Relaxed point defects in Y3NiSi3 (C2/m)

Each is one defect in a periodic cell, named by the atoms that it adds and removes. Nearby atoms may have rearranged, and its site needn't be the most stable one. Unless it was free, the lattice is the bulk crystal's, which may come from another functional.

One Y vacancy (Ni8Si24Y23, net moment 3.4 μB), relaxed in r2SCAN:
55
Lattice="-7.1676 -2.0677 -7.7079 -8.9162 6.2032 0 10.6647 2.0677 -7.7079" pbc="T T T"
Si -3.083 4.147 -14.857
Si 2.042 2.07 -13.722
Ni -4.687 4.104 -13.218
Y -2.8 2.045 -12.797
Si 0.253 2.083 -12.083
Y 2.625 4.123 -11.565
Y -6.244 6.209 -11.573
Si -3.941 4.145 -11.051
Si -3.959 -0.007 -11.038
Si 4.977 2.057 -11.047
Y -0.907 4.164 -10.364
Y -0.887 -0.003 -10.331
Ni 1.029 2.073 -9.901
Ni -7.881 4.137 -9.894
Ni 1.041 6.2 -9.879
Si -5.727 0.01 -9.395
Si 3.201 2.078 -9.416
Si -5.71 4.126 -9.416
Y -3.615 2.066 -8.923
Y -12.546 4.134 -8.939
Y 5.305 4.133 -8.912
Y -3.63 6.206 -8.907
Si -0.611 2.063 -8.262
Si -0.588 6.21 -8.256
Si -9.509 4.135 -8.238
Y 1.744 0.003 -7.719
Y -7.173 2.06 -7.707
Y -16.051 4.138 -7.681
Y 1.736 4.134 -7.703
Si -4.843 -0.011 -7.158
Si 4.071 2.062 -7.165
Si -4.824 4.142 -7.174
Y -1.847 -0.041 -6.463
Y -10.744 2.097 -6.46
Y 7.108 2.067 -6.49
Y -1.803 4.144 -6.491
Si 0.269 2.058 -6.018
Si -8.592 4.134 -6.011
Si 0.307 6.214 -6.008
Ni -6.443 0.024 -5.51
Ni 2.435 2.048 -5.518
Ni -6.435 4.145 -5.522
Y -4.553 2.082 -5.092
Y -4.519 6.206 -5.082
Si -1.51 2.043 -4.377
Si -10.309 4.134 -4.363
Si -1.476 6.21 -4.374
Y 0.867 4.135 -3.864
Y 0.868 0.004 -3.844
Si -5.702 4.139 -3.325
Y -2.66 -0.032 -2.655
Y -2.635 4.139 -2.621
Ni -0.724 2.067 -2.197
Si -7.463 4.121 -1.67
Si -2.348 2.058 -0.55

One Ni vacancy (Ni7Si24Y24, net moment 5.4 μB), relaxed in r2SCAN:
55
Lattice="-7.1676 -2.0677 -7.7079 -8.9162 6.2032 0 10.6647 2.0677 -7.7079" pbc="T T T"
Y -5.415 6.205 -15.384
Si -3.09 4.137 -14.873
Si 2.035 2.068 -13.722
Ni -4.726 4.132 -13.221
Y -2.771 2.08 -12.784
Y -2.774 6.201 -12.792
Si 0.267 2.086 -12.071
Y 2.617 0.003 -11.561
Si -3.948 -0.004 -11.045
Si 4.977 2.077 -11.042
Si -3.936 4.136 -11.04
Y -0.9 0.015 -10.331
Y -0.877 4.204 -10.328
Ni 1.046 2.137 -9.898
Ni -7.871 4.137 -9.899
Si -5.719 0.001 -9.406
Si 3.201 2.07 -9.403
Si -5.712 4.135 -9.403
Y -3.61 2.074 -8.925
Y -12.536 4.124 -8.934
Y 5.306 4.138 -8.924
Y -3.612 6.205 -8.919
Si -0.588 2.086 -8.266
Si -9.505 4.135 -8.279
Si -0.665 6.204 -8.204
Y 1.743 0.002 -7.709
Y -7.174 2.066 -7.71
Y 1.75 4.135 -7.676
Si -4.84 -0.01 -7.164
Si 4.077 2.078 -7.156
Si -4.836 4.136 -7.155
Y -1.815 0.003 -6.52
Y -10.73 2.064 -6.514
Y 7.091 2.074 -6.475
Y -1.825 4.132 -6.474
Si 0.285 2.069 -6.014
Si -8.64 4.137 -6.025
Si 0.275 6.206 -6.004
Ni -6.467 -0.001 -5.516
Ni 2.446 2.068 -5.517
Ni -6.478 4.131 -5.523
Y -4.519 2.061 -5.083
Y -4.533 6.201 -5.08
Si -10.448 4.138 -4.451
Si -1.483 2.047 -4.366
Si -1.487 6.206 -4.354
Y 0.886 0.002 -3.881
Y -8.026 2.064 -3.88
Y 0.869 4.135 -3.854
Si -5.697 4.131 -3.336
Y -2.628 -0.067 -2.617
Y -2.643 4.121 -2.626
Ni -0.707 2.002 -2.191
Si -7.471 4.129 -1.701
Si -2.338 2.049 -0.558

One Si vacancy (Ni8Si23Y24, net moment 5.2 μB), relaxed in r2SCAN:
55
Lattice="-7.1676 -2.0677 -7.7079 -8.9162 6.2032 0 10.6647 2.0677 -7.7079" pbc="T T T"
Y 3.493 0.017 -15.395
Si -3.06 4.141 -14.835
Si 2.036 2.111 -13.719
Ni -4.712 4.133 -13.226
Y -2.777 2.049 -12.793
Y -2.772 6.233 -12.778
Si 0.26 2.078 -12.08
Y 2.627 0.015 -11.578
Y 2.596 4.172 -11.514
Si -3.926 4.138 -11.059
Si -3.945 -0.008 -11.042
Si 4.967 2.08 -11.035
Y -0.898 -0.015 -10.338
Y -0.894 4.149 -10.324
Ni 1.046 2.069 -9.896
Ni -7.849 4.133 -9.946
Ni 1.049 6.207 -9.843
Si -5.708 -0.002 -9.402
Si 3.203 2.071 -9.401
Si -5.696 4.13 -9.444
Y -3.6 2.056 -8.938
Y -12.514 4.138 -8.905
Y 5.307 4.141 -8.898
Y -3.613 6.206 -8.935
Si -0.597 2.058 -8.26
Si -9.481 4.13 -8.3
Si -0.59 6.203 -8.236
Y -7.168 2.098 -7.763
Y -7.174 6.166 -7.759
Y 1.742 4.122 -7.688
Si -4.818 0.008 -7.159
Si 4.085 2.065 -7.16
Si -4.862 4.13 -7.201
Y -1.754 -0.083 -6.484
Y 7.107 2.074 -6.494
Y -10.663 2.156 -6.48
Y -1.823 4.128 -6.496
Si 0.279 2.026 -6.013
Si 0.289 6.201 -6.009
Ni -6.468 0.056 -5.521
Ni 2.44 2.012 -5.522
Ni -6.409 4.132 -5.508
Y -4.541 2.077 -5.089
Y -4.555 6.186 -5.098
Si -1.494 2.059 -4.372
Si -1.482 6.199 -4.391
Si -10.381 4.141 -4.328
Y 0.874 4.117 -3.87
Y -8.067 6.171 -3.805
Si -5.742 4.134 -3.313
Y -2.648 -0.006 -2.613
Y -2.662 4.143 -2.633
Ni -0.701 2.072 -2.189
Si -7.459 4.136 -1.648
Si -2.342 2.079 -0.551
